Relaxed structures from a DFT study of TiCl4 adsorbed on Al-terminated Al3Ti(110)

They can include metastable forms and reference structures, such as a clean host or a free molecule. Learned potentials proposed many of the starting structures, and made any amorphous part.

A slab (Al66Cl4Ti19), relaxed in rev-vdW-DF2 with the first 48 atoms held:
89
Lattice="10.842 0 0 -2.7105 12.9145 0 0 0 22.5" pbc="T T F"
Al 1.355 2.152 6
Al 4.066 2.152 6
Al 6.776 2.152 6
Al 9.487 2.152 6
Al -1.355 6.457 6
Al 1.355 6.457 6
Al 4.066 6.457 6
Al 6.776 6.457 6
Al -1.355 10.762 6
Al 1.355 10.762 6
Al 4.066 10.762 6
Al 6.776 10.762 6
Al 0 0 7.355
Ti 2.711 0 7.355
Al 5.421 0 7.355
Ti 8.132 0 7.355
Ti 0 4.305 7.355
Al 2.71 4.305 7.355
Ti 5.421 4.305 7.355
Al 8.132 4.305 7.355
Al 0 8.61 7.355
Ti 2.711 8.61 7.355
Al 5.421 8.61 7.355
Ti 8.131 8.61 7.355
Al 1.355 2.152 8.71
Al 4.066 2.152 8.71
Al 6.776 2.152 8.71
Al 9.487 2.152 8.71
Al -1.355 6.457 8.71
Al 1.355 6.457 8.71
Al 4.066 6.457 8.71
Al 6.776 6.457 8.71
Al -1.355 10.762 8.71
Al 1.355 10.762 8.71
Al 4.066 10.762 8.71
Al 6.776 10.762 8.71
Ti 0 0 10.066
Al 2.711 0 10.066
Ti 5.421 0 10.066
Al 8.132 0 10.066
Al 0 4.305 10.066
Ti 2.71 4.305 10.066
Al 5.421 4.305 10.066
Ti 8.132 4.305 10.066
Ti 0 8.61 10.066
Al 2.711 8.61 10.066
Ti 5.421 8.61 10.066
Al 8.131 8.61 10.066
Al 1.353 2.146 11.41
Al 4.066 2.152 11.41
Al 6.778 2.16 11.41
Al 9.487 2.152 11.413
Al -1.353 6.464 11.403
Al 1.357 6.457 11.37
Al 4.065 6.458 11.372
Al 6.774 6.463 11.404
Al -1.353 10.756 11.404
Al 1.357 10.762 11.372
Al 4.064 10.762 11.37
Al 6.774 10.756 11.403
Ti 0.005 4.318 12.776
Ti 5.414 4.324 12.778
Ti 2.71 8.61 12.762
Ti 0.005 12.895 12.778
Ti 5.414 12.901 12.776
Al 0.013 8.611 12.918
Al 5.407 8.609 12.918
Ti 8.132 8.61 12.873
Al 5.421 0.036 12.951
Al 2.709 4.268 12.951
Al 8.131 4.337 13.006
Al 8.13 12.882 13.006
Al 1.388 6.443 14.001
Al 4.03 6.445 14.003
Al 1.389 10.774 14.003
Al 4.031 10.776 14.001
Al 1.35 2.148 14.068
Al 4.064 2.152 14.07
Al 6.779 2.157 14.068
Al 9.486 2.153 14.069
Al -1.312 6.446 14.128
Al 6.731 6.447 14.13
Al -1.313 10.772 14.13
Al 6.731 10.773 14.128
Ti 8.13 8.61 15.649
Cl -1.095 6.959 16.412
Cl 6.515 6.96 16.414
Cl -1.095 10.259 16.414
Cl 6.515 10.261 16.413

A slab (Al66Cl4Ti19, net moment 0.2 μB), relaxed in rev-vdW-DF2 with the first 48 atoms held:
89
Lattice="10.842 0 0 -2.7105 12.9145 0 0 0 22.5" pbc="T T F"
Al 1.355 2.152 6
Al 4.066 2.152 6
Al 6.776 2.152 6
Al 9.487 2.152 6
Al -1.355 6.457 6
Al 1.355 6.457 6
Al 4.066 6.457 6
Al 6.776 6.457 6
Al -1.355 10.762 6
Al 1.355 10.762 6
Al 4.066 10.762 6
Al 6.776 10.762 6
Al 0 0 7.355
Ti 2.711 0 7.355
Al 5.421 0 7.355
Ti 8.132 0 7.355
Ti 0 4.305 7.355
Al 2.71 4.305 7.355
Ti 5.421 4.305 7.355
Al 8.132 4.305 7.355
Al 0 8.61 7.355
Ti 2.711 8.61 7.355
Al 5.421 8.61 7.355
Ti 8.131 8.61 7.355
Al 1.355 2.152 8.71
Al 4.066 2.152 8.71
Al 6.776 2.152 8.71
Al 9.487 2.152 8.71
Al -1.355 6.457 8.71
Al 1.355 6.457 8.71
Al 4.066 6.457 8.71
Al 6.776 6.457 8.71
Al -1.355 10.762 8.71
Al 1.355 10.762 8.71
Al 4.066 10.762 8.71
Al 6.776 10.762 8.71
Ti 0 0 10.066
Al 2.711 0 10.066
Ti 5.421 0 10.066
Al 8.132 0 10.066
Al 0 4.305 10.066
Ti 2.71 4.305 10.066
Al 5.421 4.305 10.066
Ti 8.132 4.305 10.066
Ti 0 8.61 10.066
Al 2.711 8.61 10.066
Ti 5.421 8.61 10.066
Al 8.131 8.61 10.066
Al 1.355 2.152 11.411
Al 4.063 2.152 11.413
Al 6.776 2.152 11.415
Al 9.489 2.152 11.413
Al 1.362 6.449 11.412
Al 9.479 6.449 11.413
Al 4.07 6.456 11.366
Al 6.77 6.458 11.368
Al -1.362 10.77 11.412
Al 1.362 10.77 11.413
Al 4.072 10.761 11.368
Al 6.772 10.763 11.366
Ti 2.72 8.608 12.745
Ti 8.122 8.612 12.745
Ti 8.131 0 12.771
Ti 0 4.307 12.765
Ti 5.421 4.305 12.771
Ti 0.001 12.913 12.765
Al 0 8.61 12.91
Al 5.421 8.61 12.936
Al 0 0.013 12.983
Al 5.42 0.011 12.986
Al 2.711 4.292 12.983
Al 8.133 4.294 12.986
Al 4.085 6.458 13.988
Al 6.761 6.459 13.989
Al 4.081 10.761 13.989
Al 6.757 10.762 13.988
Al 4.066 2.135 14.072
Al 1.355 2.152 14.069
Al 6.776 2.152 14.075
Al 9.486 2.169 14.072
Al 1.357 6.432 14.146
Al 9.484 6.433 14.146
Al -1.357 10.787 14.146
Al 1.358 10.787 14.146
Ti 0 8.61 15.646
Cl 1.619 6.949 16.437
Cl 9.23 6.944 16.44
Cl -1.619 10.271 16.437
Cl 1.612 10.275 16.44
